Relaxed structures from a DFT study of Ar on Ru's site at the basal ⟨a⟩ edge dislocation in Ru (P63/mmc)

They can include metastable forms and reference structures, such as a clean host or a free molecule. Learned potentials proposed many of the starting structures, and made any amorphous part.

The defect in the dipole's cell (ArRu743), relaxed in PBEsol with the first 502 atoms held:
744
Lattice="41.8698 0 0 0.0729 25.5336 2.3305 0 0 9.3219" pbc="T T T"
Ru 9.901 5.577 0.554
Ru 4.471 1.298 0.74
Ru 15.733 1.311 0.733
Ru 7.262 1.406 0.698
Ru 10.095 1.443 0.69
Ru 12.938 1.419 0.696
Ru 4.173 5.471 0.749
Ru 16.022 5.474 0.738
Ru 7.103 5.578 0.681
Ru 13.245 5.621 0.669
Ru 24.102 0.865 0.804
Ru 21.319 1.009 0.784
Ru 1.676 1.15 0.764
Ru 18.534 1.159 0.763
Ru 29.698 4.915 0.788
Ru 26.981 4.971 0.786
Ru 35.134 4.976 0.785
Ru 24.264 5.072 0.781
Ru 37.849 5.077 0.781
Ru 21.541 5.201 0.775
Ru 40.57 5.202 0.775
Ru 1.43 5.335 0.768
Ru 18.815 5.339 0.767
Ru 8.628 3.496 1.405
Ru 11.547 3.532 1.365
Ru 0.19 3.17 1.537
Ru 20.036 3.173 1.536
Ru 2.963 3.311 1.514
Ru 17.249 3.324 1.504
Ru 5.788 3.47 1.456
Ru 14.428 3.473 1.461
Ru 31.063 7.032 1.546
Ru 25.691 7.139 1.548
Ru 28.376 7.061 1.546
Ru 33.751 7.065 1.547
Ru 36.436 7.144 1.549
Ru 25.809 11.398 1.529
Ru 23.187 11.537 1.545
Ru 23.345 15.846 1.531
Ru 25.554 2.906 1.566
Ru 22.799 3.031 1.552
Ru 23.013 7.254 1.551
Ru 39.115 7.257 1.551
Ru 20.35 7.39 1.56
Ru 41.782 7.389 1.557
Ru 2.553 7.53 1.575
Ru 17.712 7.539 1.58
Ru 5.15 7.698 1.622
Ru 15.136 7.723 1.636
Ru 20.576 11.691 1.563
Ru 41.578 11.687 1.561
Ru 2.316 11.837 1.58
Ru 17.971 11.848 1.583
Ru 4.92 11.984 1.602
Ru 15.368 11.998 1.605
Ru 7.533 12.089 1.621
Ru 10.146 12.115 1.636
Ru 12.755 12.094 1.623
Ru 20.738 16.004 1.55
Ru 2.19 16.139 1.56
Ru 18.112 16.15 1.561
Ru 4.835 16.262 1.568
Ru 7.493 16.35 1.574
Ru 15.468 16.273 1.569
Ru 10.153 16.38 1.577
Ru 12.812 16.356 1.575
Ru 7.663 7.888 1.708
Ru 12.62 7.874 1.74
Ru 10.159 7.818 1.769
Ru 11.422 5.6 2.842
Ru 8.68 5.588 2.918
Ru 8.665 1.425 3.028
Ru 11.523 1.447 3.008
Ru 14.332 1.374 3.049
Ru 5.598 5.536 3.048
Ru 22.711 0.936 3.125
Ru 0.287 1.079 3.105
Ru 19.927 1.083 3.104
Ru 3.072 1.224 3.084
Ru 17.135 1.235 3.081
Ru 5.876 1.366 3.051
Ru 28.34 4.937 3.118
Ru 31.057 4.91 3.119
Ru 25.622 5.018 3.114
Ru 36.492 5.023 3.114
Ru 22.904 5.135 3.109
Ru 39.209 5.138 3.109
Ru 0.062 5.268 3.103
Ru 20.179 5.269 3.102
Ru 2.804 5.402 3.094
Ru 17.424 5.408 3.087
Ru 14.637 5.551 3.055
Ru 28.409 9.181 3.082
Ru 31.069 9.156 3.08
Ru 33.728 9.185 3.083
Ru 25.753 9.265 3.088
Ru 36.386 9.271 3.089
Ru 23.11 9.389 3.096
Ru 39.031 9.393 3.096
Ru 20.483 9.535 3.108
Ru 41.662 9.532 3.106
Ru 2.405 9.682 3.123
Ru 17.877 9.694 3.126
Ru 23.251 13.691 3.074
Ru 20.646 13.848 3.094
Ru 2.259 13.991 3.11
Ru 18.035 14.002 3.112
Ru 4.883 14.128 3.126
Ru 15.413 14.139 3.127
Ru 7.516 14.218 3.138
Ru 12.781 14.225 3.141
Ru 10.149 14.255 3.145
Ru 20.871 18.149 3.099
Ru 18.208 18.285 3.106
Ru 4.784 18.389 3.108
Ru 15.529 18.399 3.109
Ru 7.47 18.469 3.11
Ru 10.157 18.503 3.111
Ru 12.845 18.476 3.11
Ru 21.185 22.365 3.122
Ru 18.419 22.509 3.104
Ru 4.67 22.621 3.091
Ru 15.664 22.633 3.09
Ru 7.418 22.709 3.08
Ru 10.166 22.745 3.076
Ru 12.916 22.717 3.08
Ru 4.992 9.849 3.151
Ru 15.295 9.866 3.158
Ru 7.577 9.971 3.202
Ru 10.145 9.992 3.228
Ru 12.716 9.982 3.209
Ru 10.095 3.496 3.707
Ru 12.965 3.523 3.729
Ru 4.374 3.387 3.818
Ru 15.847 3.402 3.819
Ru 7.219 3.535 3.766
Ru 6.004 24.78 3.836
Ru 14.339 24.794 3.835
Ru 8.776 24.852 3.818
Ru 11.563 24.857 3.816
Ru 26.929 2.857 3.902
Ru 24.178 2.965 3.89
Ru 21.42 3.101 3.875
Ru 40.679 3.101 3.876
Ru 1.574 3.241 3.858
Ru 18.645 3.248 3.851
Ru 29.719 7.038 3.877
Ru 32.407 7.041 3.877
Ru 27.032 7.095 3.877
Ru 35.094 7.098 3.878
Ru 24.351 7.192 3.88
Ru 37.776 7.198 3.88
Ru 21.679 7.32 3.885
Ru 40.451 7.322 3.884
Ru 1.236 7.458 3.894
Ru 19.028 7.463 3.896
Ru 3.858 7.61 3.922
Ru 16.419 7.627 3.931
Ru 27.124 11.348 3.852
Ru 24.496 11.463 3.868
Ru 21.881 11.614 3.884
Ru 1.012 11.762 3.901
Ru 19.273 11.769 3.903
Ru 3.618 11.914 3.922
Ru 16.671 11.926 3.925
Ru 6.225 12.043 3.942
Ru 14.065 12.057 3.946
Ru 22.046 15.927 3.871
Ru 19.427 16.079 3.886
Ru 3.511 16.205 3.895
Ru 16.792 16.215 3.895
Ru 6.163 16.311 3.901
Ru 14.141 16.321 3.902
Ru 8.823 16.374 3.906
Ru 11.482 16.376 3.906
Ru 22.414 20.2 3.89
Ru 19.677 20.339 3.882
Ru 3.369 20.455 3.876
Ru 16.955 20.466 3.876
Ru 6.086 20.557 3.871
Ru 8.803 20.618 3.868
Ru 11.521 20.618 3.868
Ru 14.239 20.567 3.871
Ru 22.684 24.381 3.895
Ru 19.899 24.53 3.872
Ru 3.228 24.663 3.855
Ru 17.116 24.674 3.852
Ru 6.408 7.809 3.983
Ru 13.884 7.835 4.021
Ru 8.841 12.116 3.961
Ru 11.449 12.112 3.962
Ru 8.9 7.882 4.086
Ru 11.399 7.853 4.086
Ru 10.269 5.571 5.209
Ru 13.051 5.58 5.301
Ru 21.319 1.009 5.445
Ru 1.677 1.151 5.426
Ru 18.533 1.158 5.423
Ru 4.471 1.296 5.399
Ru 15.732 1.314 5.398
Ru 7.263 1.408 5.362
Ru 10.099 1.441 5.35
Ru 12.938 1.415 5.354
Ru 29.699 4.918 5.45
Ru 26.981 4.971 5.446
Ru 35.133 4.976 5.447
Ru 24.264 5.072 5.442
Ru 37.85 5.078 5.442
Ru 21.542 5.2 5.436
Ru 40.57 5.203 5.437
Ru 1.424 5.335 5.429
Ru 18.805 5.34 5.428
Ru 4.2 5.466 5.408
Ru 16.055 5.485 5.403
Ru 6.974 5.611 5.356
Ru 27.08 9.217 5.416
Ru 29.738 9.161 5.411
Ru 32.398 9.161 5.412
Ru 35.058 9.222 5.416
Ru 24.429 9.324 5.422
Ru 37.711 9.328 5.423
Ru 21.794 9.461 5.431
Ru 40.349 9.462 5.431
Ru 1.101 9.605 5.444
Ru 19.177 9.613 5.447
Ru 24.552 13.614 5.393
Ru 21.949 13.77 5.415
Ru 0.951 13.918 5.433
Ru 19.341 13.926 5.434
Ru 3.57 14.062 5.449
Ru 22.193 18.076 5.422
Ru 19.542 18.219 5.433
Ru 3.444 18.335 5.437
Ru 16.87 18.346 5.438
Ru 6.126 18.435 5.439
Ru 14.188 18.442 5.44
Ru 8.813 18.493 5.441
Ru 11.502 18.498 5.441
Ru 19.799 22.439 5.442
Ru 3.295 22.563 5.428
Ru 17.041 22.574 5.428
Ru 6.044 22.671 5.416
Ru 8.793 22.734 5.408
Ru 11.54 22.739 5.406
Ru 14.29 22.681 5.415
Ru 24.102 0.865 5.465
Ru 3.703 9.761 5.466
Ru 16.585 9.782 5.469
Ru 6.28 9.925 5.505
Ru 14.003 9.938 5.516
Ru 16.725 14.076 5.45
Ru 6.198 14.183 5.463
Ru 8.833 14.246 5.474
Ru 14.098 14.19 5.466
Ru 11.465 14.251 5.474
Ru 22.573 22.291 5.466
Ru 8.864 9.995 5.552
Ru 11.425 9.997 5.553
Ru 8.654 3.524 6.037
Ru 5.778 3.46 6.131
Ru 11.563 3.492 6.06
Ru 14.411 3.491 6.104
Ru 10.173 24.868 6.145
Ru 25.555 2.905 6.227
Ru 22.8 3.03 6.213
Ru 0.189 3.17 6.199
Ru 20.034 3.174 6.195
Ru 2.968 3.313 6.171
Ru 17.253 3.323 6.17
Ru 31.063 7.032 6.207
Ru 25.691 7.139 6.209
Ru 28.375 7.061 6.207
Ru 33.75 7.065 6.208
Ru 36.436 7.144 6.209
Ru 23.013 7.254 6.212
Ru 39.115 7.258 6.212
Ru 20.35 7.39 6.219
Ru 41.782 7.389 6.219
Ru 2.556 7.528 6.234
Ru 17.717 7.541 6.242
Ru 25.809 11.4 6.19
Ru 23.187 11.538 6.206
Ru 20.576 11.691 6.224
Ru 41.578 11.687 6.222
Ru 2.316 11.837 6.241
Ru 17.971 11.849 6.244
Ru 23.345 15.846 6.192
Ru 20.739 16.005 6.21
Ru 2.19 16.139 6.221
Ru 18.112 16.15 6.222
Ru 4.835 16.262 6.229
Ru 7.493 16.349 6.235
Ru 15.468 16.273 6.23
Ru 10.152 16.38 6.238
Ru 12.812 16.356 6.235
Ru 21.04 20.27 6.215
Ru 18.316 20.404 6.209
Ru 4.727 20.509 6.204
Ru 15.597 20.52 6.204
Ru 7.445 20.594 6.2
Ru 10.162 20.626 6.198
Ru 12.879 20.6 6.2
Ru 24.083 24.305 6.236
Ru 21.291 24.456 6.213
Ru 1.84 24.595 6.194
Ru 18.507 24.604 6.193
Ru 4.617 24.726 6.174
Ru 15.727 24.736 6.174
Ru 7.388 24.823 6.159
Ru 12.949 24.831 6.153
Ru 5.148 7.696 6.282
Ru 15.139 7.734 6.302
Ru 4.92 11.984 6.263
Ru 15.369 11.998 6.266
Ru 7.533 12.088 6.28
Ru 10.145 12.115 6.297
Ru 12.755 12.094 6.286
Ru 10.139 7.82 6.431
Ru 7.669 7.877 6.381
Ru 12.633 7.89 6.387
Ru 8.727 5.606 7.514
Ru 11.46 5.591 7.553
Ru 3.073 1.223 7.745
Ru 17.135 1.237 7.741
Ru 5.872 1.363 7.715
Ru 8.673 1.441 7.674
Ru 11.529 1.432 7.689
Ru 14.325 1.382 7.705
Ru 5.578 5.539 7.727
Ru 14.614 5.551 7.693
Ru 28.409 9.181 7.743
Ru 31.068 9.156 7.74
Ru 33.728 9.184 7.744
Ru 25.753 9.266 7.749
Ru 23.251 13.691 7.735
Ru 7.418 22.709 7.742
Ru 10.167 22.744 7.737
Ru 12.915 22.716 7.74
Ru 22.712 0.935 7.785
Ru 0.286 1.079 7.766
Ru 19.926 1.083 7.765
Ru 28.34 4.937 7.779
Ru 31.057 4.91 7.78
Ru 25.622 5.018 7.775
Ru 36.492 5.023 7.775
Ru 22.904 5.135 7.77
Ru 39.209 5.138 7.77
Ru 0.06 5.268 7.764
Ru 20.178 5.269 7.763
Ru 2.807 5.401 7.752
Ru 17.427 5.41 7.752
Ru 36.386 9.271 7.75
Ru 23.109 9.389 7.757
Ru 39.031 9.393 7.757
Ru 20.483 9.535 7.768
Ru 41.662 9.532 7.768
Ru 2.405 9.682 7.783
Ru 17.878 9.694 7.788
Ru 4.992 9.846 7.812
Ru 15.296 9.871 7.82
Ru 20.646 13.849 7.755
Ru 2.259 13.991 7.771
Ru 18.035 14.002 7.772
Ru 4.883 14.127 7.786
Ru 15.413 14.14 7.789
Ru 7.516 14.219 7.8
Ru 12.781 14.225 7.801
Ru 10.149 14.255 7.806
Ru 20.871 18.149 7.758
Ru 18.207 18.285 7.767
Ru 4.785 18.389 7.769
Ru 15.53 18.399 7.77
Ru 7.469 18.47 7.771
Ru 10.158 18.503 7.772
Ru 12.845 18.476 7.771
Ru 21.182 22.366 7.782
Ru 18.419 22.508 7.765
Ru 4.671 22.622 7.751
Ru 15.664 22.633 7.752
Ru 7.572 9.978 7.861
Ru 10.147 9.992 7.889
Ru 12.711 9.979 7.872
Ru 7.233 3.523 8.403
Ru 10.09 3.501 8.373
Ru 12.978 3.547 8.415
Ru 21.419 3.101 8.536
Ru 40.678 3.101 8.538
Ru 1.576 3.241 8.517
Ru 18.647 3.249 8.515
Ru 4.365 3.387 8.488
Ru 15.836 3.402 8.469
Ru 29.719 7.039 8.538
Ru 32.407 7.04 8.538
Ru 27.032 7.094 8.539
Ru 35.094 7.1 8.539
Ru 24.351 7.193 8.541
Ru 37.776 7.197 8.541
Ru 21.679 7.32 8.545
Ru 40.451 7.322 8.545
Ru 27.124 11.346 8.514
Ru 24.496 11.464 8.529
Ru 21.881 11.613 8.545
Ru 22.045 15.927 8.533
Ru 19.428 16.078 8.547
Ru 19.678 20.338 8.543
Ru 3.37 20.455 8.537
Ru 16.956 20.466 8.537
Ru 6.086 20.557 8.532
Ru 8.803 20.615 8.529
Ru 11.521 20.622 8.529
Ru 14.238 20.566 8.532
Ru 19.899 24.531 8.533
Ru 3.229 24.663 8.515
Ru 17.116 24.675 8.513
Ru 6.003 24.781 8.498
Ru 8.778 24.85 8.479
Ru 14.338 24.793 8.495
Ru 11.565 24.858 8.479
Ru 26.929 2.857 8.563
Ru 24.178 2.964 8.551
Ru 1.237 7.458 8.554
Ru 19.03 7.463 8.559
Ru 3.858 7.607 8.583
Ru 16.42 7.631 8.595
Ru 1.012 11.762 8.562
Ru 19.273 11.769 8.564
Ru 3.618 11.912 8.583
Ru 16.671 11.928 8.587
Ru 6.224 12.047 8.604
Ru 8.841 12.112 8.62
Ru 11.449 12.118 8.625
Ru 14.064 12.053 8.607
Ru 3.511 16.204 8.556
Ru 16.792 16.216 8.557
Ru 6.163 16.312 8.562
Ru 14.141 16.32 8.564
Ru 8.823 16.373 8.567
Ru 11.483 16.377 8.567
Ru 22.405 20.2 8.551
Ru 22.684 24.38 8.554
Ru 6.411 7.811 8.66
Ru 13.888 7.837 8.66
Ru 8.905 7.877 8.739
Ru 11.405 7.865 8.753
Ru 27.08 9.218 10.076
Ru 29.738 9.159 10.072
Ru 32.398 9.162 10.073
Ru 35.058 9.221 10.077
Ru 24.429 9.323 10.083
Ru 37.71 9.328 10.084
Ru 21.794 9.461 10.093
Ru 40.349 9.461 10.092
Ru 1.102 9.605 10.105
Ru 19.177 9.613 10.107
Ru 3.701 9.763 10.126
Ru 16.581 9.779 10.133
Ru 24.551 13.611 10.053
Ru 21.949 13.771 10.076
Ru 0.951 13.918 10.094
Ru 19.341 13.926 10.095
Ru 3.57 14.063 10.11
Ru 16.725 14.075 10.112
Ru 6.198 14.181 10.124
Ru 8.833 14.248 10.134
Ru 11.465 14.249 10.136
Ru 14.098 14.192 10.126
Ru 22.192 18.076 10.081
Ru 19.542 18.219 10.095
Ru 3.444 18.335 10.098
Ru 16.87 18.346 10.099
Ru 6.126 18.434 10.101
Ru 14.188 18.444 10.101
Ru 8.813 18.495 10.102
Ru 11.502 18.497 10.102
Ru 22.571 22.291 10.124
Ru 19.8 22.439 10.104
Ru 3.295 22.563 10.089
Ru 17.041 22.575 10.089
Ru 6.044 22.671 10.077
Ru 8.793 22.735 10.068
Ru 11.541 22.739 10.069
Ru 14.289 22.68 10.076
Ru 6.283 9.923 10.167
Ru 14.004 9.938 10.177
Ru 8.863 10.001 10.21
Ru 11.424 9.991 10.218
Ru 4.617 24.724 10.837
Ru 15.725 24.739 10.833
Ru 7.392 24.823 10.816
Ru 12.953 24.833 10.817
Ru 10.167 24.869 10.807
Ru 21.041 20.27 10.877
Ru 18.316 20.404 10.87
Ru 4.728 20.509 10.865
Ru 15.597 20.52 10.865
Ru 7.445 20.593 10.861
Ru 10.162 20.626 10.859
Ru 12.88 20.6 10.861
Ru 24.082 24.303 10.898
Ru 21.292 24.456 10.874
Ru 1.84 24.595 10.855
Ru 18.506 24.604 10.854
Ru 29.629 0.697 0.83
Ru 32.421 0.665 0.832
Ru 35.199 0.726 0.814
Ru 26.863 0.763 0.818
Ru 37.981 0.862 0.8
Ru 40.763 1.007 0.782
Ru 32.417 4.919 0.788
Ru 28.441 11.314 1.52
Ru 31.077 11.277 1.516
Ru 33.71 11.313 1.518
Ru 36.343 11.393 1.531
Ru 38.967 11.531 1.545
Ru 31.104 15.534 1.455
Ru 28.531 15.566 1.481
Ru 33.674 15.583 1.462
Ru 25.942 15.686 1.515
Ru 36.262 15.655 1.501
Ru 38.842 15.833 1.533
Ru 41.443 15.994 1.55
Ru 28.298 2.828 1.575
Ru 31.049 2.792 1.577
Ru 33.794 2.806 1.574
Ru 36.539 2.902 1.565
Ru 39.294 3.028 1.552
Ru 33.651 17.646 2.932
Ru 31.18 17.726 2.915
Ru 28.472 13.442 3.044
Ru 31.09 13.415 3.031
Ru 33.701 13.435 3.04
Ru 28.65 17.666 2.975
Ru 26.12 17.842 3.048
Ru 36.143 17.785 3.02
Ru 33.815 0.68 3.149
Ru 25.48 0.813 3.14
Ru 36.582 0.78 3.142
Ru 39.37 0.93 3.122
Ru 33.774 4.939 3.115
Ru 25.86 13.548 3.058
Ru 36.315 13.534 3.054
Ru 38.92 13.677 3.073
Ru 41.522 13.838 3.093
Ru 23.514 17.995 3.083
Ru 38.711 17.98 3.073
Ru 41.331 18.141 3.096
Ru 2.113 18.274 3.104
Ru 23.942 22.222 3.14
Ru 38.245 22.219 3.142
Ru 41.039 22.362 3.116
Ru 1.919 22.5 3.103
Ru 28.253 0.717 3.156
Ru 31.027 0.664 3.167
Ru 29.544 22.041 3.23
Ru 26.719 22.086 3.182
Ru 32.333 22.074 3.236
Ru 35.509 22.085 3.152
Ru 29.759 11.282 3.848
Ru 32.393 11.284 3.846
Ru 29.818 15.524 3.789
Ru 32.383 15.535 3.774
Ru 27.238 15.617 3.827
Ru 34.973 15.593 3.807
Ru 37.552 15.737 3.846
Ru 29.676 2.801 3.905
Ru 32.425 2.795 3.904
Ru 35.165 2.852 3.9
Ru 37.914 2.96 3.888
Ru 35.027 11.346 3.854
Ru 37.656 11.457 3.868
Ru 40.276 11.607 3.884
Ru 24.651 15.768 3.855
Ru 40.142 15.914 3.873
Ru 0.884 16.068 3.886
Ru 37.122 20.02 3.903
Ru 25.122 20.058 3.909
Ru 39.799 20.197 3.88
Ru 0.66 20.33 3.88
Ru 28.233 24.143 3.947
Ru 33.92 24.066 3.939
Ru 25.455 24.245 3.917
Ru 36.736 24.225 3.917
Ru 39.537 24.377 3.887
Ru 0.449 24.525 3.872
Ru 27.953 19.967 3.956
Ar 33.857 20.038 4.029
Ru 31.029 24.112 3.96
Ru 30.613 19.887 4.1
Ru 29.886 17.622 5.28
Ru 32.378 17.609 5.283
Ru 27.385 17.74 5.345
Ru 34.903 17.651 5.344
Ru 40.761 1.006 5.443
Ru 32.417 4.913 5.448
Ru 29.78 13.415 5.367
Ru 32.395 13.409 5.36
Ru 27.162 13.484 5.379
Ru 35.011 13.471 5.376
Ru 37.619 13.604 5.394
Ru 40.219 13.76 5.414
Ru 24.818 17.92 5.4
Ru 37.415 17.897 5.38
Ru 40.014 18.064 5.42
Ru 0.782 18.21 5.431
Ru 0.539 22.433 5.44
Ru 29.635 0.69 5.487
Ru 32.426 0.667 5.489
Ru 35.195 0.727 5.476
Ru 26.864 0.76 5.477
Ru 37.978 0.856 5.458
Ru 28.146 22.026 5.548
Ru 25.334 22.148 5.485
Ru 36.816 22.106 5.49
Ru 39.649 22.289 5.455
Ru 31.015 21.989 5.568
Ru 33.946 22.018 5.602
Ru 28.521 15.549 6.143
Ru 31.105 15.522 6.11
Ru 33.674 15.532 6.122
Ru 28.298 2.829 6.232
Ru 31.049 2.789 6.236
Ru 33.794 2.813 6.236
Ru 36.54 2.9 6.223
Ru 39.294 3.029 6.211
Ru 28.441 11.312 6.182
Ru 31.076 11.278 6.177
Ru 33.71 11.306 6.184
Ru 36.344 11.395 6.192
Ru 38.967 11.53 6.206
Ru 25.942 15.689 6.174
Ru 36.26 15.66 6.158
Ru 38.844 15.831 6.195
Ru 41.444 15.994 6.211
Ru 23.767 20.126 6.23
Ru 38.435 20.121 6.219
Ru 41.171 20.262 6.212
Ru 2.013 20.396 6.209
Ru 38.131 24.287 6.227
Ru 40.927 24.452 6.211
Ru 35.732 19.919 6.343
Ru 26.519 19.997 6.256
Ru 29.649 24.091 6.285
Ru 32.5 24.089 6.272
Ru 35.31 24.129 6.272
Ru 26.85 24.183 6.259
Ru 29.471 19.932 6.415
Ru 32.167 19.874 6.537
Ru 28.641 17.654 7.634
Ru 31.127 17.655 7.58
Ru 33.636 17.681 7.58
Ru 28.471 13.44 7.707
Ru 31.088 13.412 7.696
Ru 33.699 13.442 7.702
Ru 25.858 13.547 7.718
Ru 36.315 13.53 7.717
Ru 38.92 13.677 7.734
Ru 26.113 17.839 7.709
Ru 36.146 17.754 7.697
Ru 23.514 17.997 7.747
Ru 38.707 17.983 7.732
Ru 28.246 0.725 7.81
Ru 31.027 0.674 7.821
Ru 33.811 0.691 7.817
Ru 25.479 0.812 7.802
Ru 36.589 0.791 7.793
Ru 39.373 0.935 7.781
Ru 33.774 4.936 7.777
Ru 41.522 13.839 7.754
Ru 41.329 18.142 7.757
Ru 2.113 18.275 7.765
Ru 26.733 22.084 7.838
Ru 23.944 22.219 7.804
Ru 38.255 22.212 7.795
Ru 41.026 22.359 7.779
Ru 1.92 22.501 7.764
Ru 29.563 22.021 7.907
Ru 32.467 22.035 7.903
Ru 35.355 21.994 7.879
Ru 32.387 15.542 8.442
Ru 37.916 2.964 8.549
Ru 29.759 11.288 8.509
Ru 32.393 11.284 8.511
Ru 35.026 11.35 8.518
Ru 37.656 11.461 8.53
Ru 40.276 11.606 8.545
Ru 29.813 15.521 8.456
Ru 27.231 15.608 8.49
Ru 34.963 15.589 8.468
Ru 37.555 15.736 8.513
Ru 24.651 15.769 8.516
Ru 40.141 15.913 8.533
Ru 0.883 16.069 8.547
Ru 39.799 20.191 8.546
Ru 0.658 20.332 8.541
Ru 0.447 24.524 8.532
Ru 29.673 2.805 8.566
Ru 32.421 2.795 8.569
Ru 35.169 2.853 8.562
Ru 27.895 19.928 8.625
Ru 37.069 20.043 8.569
Ru 25.148 20.063 8.571
Ru 28.237 24.142 8.602
Ru 31.057 24.097 8.607
Ru 33.913 24.096 8.626
Ru 25.46 24.244 8.578
Ru 36.719 24.203 8.565
Ru 39.534 24.377 8.55
Ru 33.719 19.93 8.807
Ru 31.034 19.979 8.763
Ru 29.885 17.629 9.928
Ru 32.406 17.712 9.915
Ru 29.782 13.413 10.032
Ru 32.396 13.426 10.026
Ru 27.164 13.489 10.043
Ru 35.006 13.483 10.042
Ru 27.383 17.737 10.015
Ru 34.872 17.699 9.952
Ru 37.418 17.895 10.042
Ru 37.618 13.603 10.055
Ru 40.219 13.76 10.075
Ru 24.819 17.918 10.063
Ru 40.011 18.065 10.08
Ru 0.782 18.21 10.092
Ru 36.854 22.133 10.141
Ru 39.642 22.289 10.119
Ru 0.542 22.433 10.1
Ru 28.137 22.027 10.188
Ru 25.336 22.15 10.15
Ru 30.976 22.065 10.243
Ru 33.925 21.997 10.29
Ru 35.729 19.929 10.832
Ru 26.531 20.002 10.927
Ru 23.765 20.124 10.889
Ru 38.433 20.119 10.889
Ru 41.173 20.264 10.872
Ru 2.012 20.395 10.869
Ru 29.624 24.135 10.939
Ru 32.485 24.095 10.94
Ru 26.851 24.186 10.919
Ru 35.333 24.157 10.912
Ru 38.138 24.305 10.887
Ru 40.928 24.452 10.871
Ru 29.438 19.953 11.013
Ru 32.139 19.953 11.039
